Relaxed structures: Mo(110) on VN(001) (rock salt structure)

The metal film is strained to fit the substrate, and the learned potential PET-MAD placed it. DFT then relaxed the substrate's upper half and the film's two nearest planes, with the rest of the film rigid.

The substrate's slab alone (40 N and 40 V atoms), relaxed in r2SCAN+rVV10:
80
Lattice="-5.788 5.788 0 -8.682 -5.788 0 0 0 26.2468" pbc="T T F"
N -11.565 -2.895 5.5
N -8.671 -2.895 5.5
N -5.777 -2.895 5.5
N -14.459 -0.001 5.5
N -11.565 -0.001 5.5
N -8.671 -0.001 5.5
N -5.777 -0.001 5.5
N -2.883 -0.001 5.5
N -8.671 2.893 5.5
N -5.777 2.893 5.5
V -10.115 -4.343 5.735
V -7.221 -4.343 5.735
V -13.009 -1.449 5.735
V -10.115 -1.449 5.735
V -7.221 -1.449 5.735
V -4.327 -1.449 5.735
V -10.115 1.445 5.735
V -7.221 1.445 5.735
V -4.327 1.445 5.735
V -7.221 4.339 5.735
N -7.235 -4.341 7.63
V -8.682 -2.894 7.63
V -5.788 -2.894 7.63
N -10.129 -1.447 7.63
N -7.235 -1.447 7.63
N -4.341 -1.447 7.63
V -11.576 0 7.63
V -8.682 0 7.63
V -5.788 0 7.63
V -2.894 0 7.63
V 0 0 7.63
N -10.129 1.447 7.63
N -7.235 1.447 7.63
N -4.341 1.447 7.63
N -1.447 1.447 7.63
V -8.682 2.894 7.63
V -5.788 2.894 7.63
V -2.894 2.894 7.63
N -7.235 4.341 7.63
N -4.341 4.341 7.63
N -8.711 -2.933 9.694
N -5.754 -2.856 9.709
N -11.573 -2.845 9.715
N -2.795 -0.104 9.677
N -11.604 -0.048 9.702
N -8.627 0.039 9.697
N -5.813 0.014 9.708
N -0.015 0.001 9.712
N -5.667 2.825 9.678
N -8.753 2.899 9.706
V -7.182 -4.321 9.789
V -7.273 -1.5 9.825
V -10.063 -1.391 9.82
V -4.324 -1.347 9.834
V -10.175 1.388 9.778
V -4.204 1.354 9.787
V -1.559 1.434 9.753
V -7.217 1.593 9.757
V -7.166 4.181 9.822
V -4.4 4.346 9.842
V -5.856 -2.88 11.628
V -8.653 -2.822 11.609
V -8.72 -0.091 11.614
V -14.419 -0.041 11.623
V -11.583 -0.044 11.627
V -5.69 -0.038 11.621
V -2.956 -0.038 11.607
V -2.938 2.932 11.63
V -8.67 2.972 11.623
V -5.819 2.974 11.611
N -1.454 1.451 11.744
N -10.128 1.434 11.8
N -7.237 1.471 11.755
N -7.25 -4.338 11.861
N -10.148 -1.477 11.917
N -4.356 -1.489 11.932
N -7.217 -1.399 11.918
N -4.345 1.46 11.854
N -7.237 4.383 11.907
N -4.341 4.341 11.95

The substrate's slab alone (40 N and 40 V atoms), relaxed in r2SCAN+rVV10:
80
Lattice="-5.788 5.788 0 -8.682 -5.788 0 0 0 26.2468" pbc="T T F"
N -11.565 -2.895 5.5
N -8.671 -2.895 5.5
N -5.777 -2.895 5.5
N -14.459 -0.001 5.5
N -11.565 -0.001 5.5
N -8.671 -0.001 5.5
N -5.777 -0.001 5.5
N -2.883 -0.001 5.5
N -8.671 2.893 5.5
N -5.777 2.893 5.5
V -10.115 -4.343 5.735
V -7.221 -4.343 5.735
V -13.009 -1.449 5.735
V -10.115 -1.449 5.735
V -7.221 -1.449 5.735
V -4.327 -1.449 5.735
V -10.115 1.445 5.735
V -7.221 1.445 5.735
V -4.327 1.445 5.735
V -7.221 4.339 5.735
N -7.235 -4.341 7.63
V -8.682 -2.894 7.63
V -5.788 -2.894 7.63
N -10.129 -1.447 7.63
N -7.235 -1.447 7.63
N -4.341 -1.447 7.63
V -11.576 0 7.63
V -8.682 0 7.63
V -5.788 0 7.63
V -2.894 0 7.63
V 0 0 7.63
N -10.129 1.447 7.63
N -7.235 1.447 7.63
N -4.341 1.447 7.63
N -1.447 1.447 7.63
V -8.682 2.894 7.63
V -5.788 2.894 7.63
V -2.894 2.894 7.63
N -7.235 4.341 7.63
N -4.341 4.341 7.63
N -8.682 -2.895 9.707
N -5.785 -2.897 9.707
N -11.576 -0.001 9.707
N -8.68 -0.003 9.707
N -5.791 0.003 9.707
N -2.903 0.008 9.706
N -0.006 0.006 9.706
N -8.685 2.897 9.707
N -5.797 2.902 9.706
N -2.9 2.9 9.706
V -7.234 -4.342 9.811
V -7.232 -1.451 9.811
V -10.128 -1.448 9.811
V -4.345 -1.444 9.812
V -10.126 1.443 9.811
V -7.239 1.45 9.812
V -4.351 1.456 9.812
V -1.455 1.454 9.812
V -4.349 4.348 9.812
V -7.245 4.351 9.812
V -8.681 -2.898 11.63
V -5.787 -2.895 11.63
V -11.575 -0.004 11.63
V -8.68 -0.001 11.63
V -5.784 -0.006 11.63
V -2.886 -0.009 11.63
V -8.678 2.888 11.63
V -5.78 2.885 11.63
V -2.887 2.887 11.63
V -5.781 5.781 11.63
N -7.233 -4.344 11.878
N -10.127 -1.45 11.878
N -7.233 -1.451 11.878
N -4.339 -1.451 11.878
N -10.127 1.443 11.878
N -7.233 1.443 11.878
N -4.339 1.443 11.878
N -1.445 1.443 11.878
N -7.233 4.337 11.878
N -4.339 4.337 11.878

The strained film alone (48 Mo atoms), relaxed in r2SCAN+rVV10:
48
Lattice="-5.788 5.788 0 -8.682 -5.788 0 0 0 26.2468" pbc="T T F"
Mo -7.216 -4.194 14.183
Mo -9.145 -2.265 14.183
Mo -6.01 -1.782 14.183
Mo -2.875 -1.3 14.183
Mo -11.074 -0.335 14.183
Mo -7.939 0.147 14.183
Mo -4.804 0.629 14.183
Mo -1.669 1.112 14.183
Mo -9.868 2.076 14.183
Mo -6.733 2.559 14.183
Mo -3.598 3.041 14.183
Mo -5.527 4.97 14.183
Mo -8.774 -4.434 16.32
Mo -10.704 -2.505 16.32
Mo -7.569 -2.022 16.32
Mo -4.433 -1.54 16.32
Mo -12.633 -0.576 16.32
Mo -9.498 -0.093 16.32
Mo -6.363 0.389 16.32
Mo -3.228 0.872 16.32
Mo -11.427 1.836 16.32
Mo -8.292 2.318 16.32
Mo -5.157 2.801 16.32
Mo -7.086 4.73 16.32
Mo -7.205 -4.193 18.546
Mo -9.135 -2.264 18.546
Mo -6 -1.782 18.546
Mo -2.864 -1.299 18.546
Mo -11.064 -0.335 18.546
Mo -7.929 0.148 18.546
Mo -4.794 0.63 18.546
Mo -1.659 1.112 18.546
Mo -9.858 2.077 18.546
Mo -6.723 2.559 18.546
Mo -3.588 3.042 18.546
Mo -5.517 4.971 18.546
Mo -8.773 -4.434 20.769
Mo -10.702 -2.505 20.769
Mo -7.567 -2.023 20.769
Mo -4.432 -1.54 20.769
Mo -12.632 -0.576 20.769
Mo -9.497 -0.094 20.769
Mo -6.361 0.389 20.769
Mo -3.226 0.871 20.769
Mo -11.426 1.836 20.769
Mo -8.291 2.318 20.769
Mo -5.156 2.8 20.769
Mo -7.085 4.73 20.769
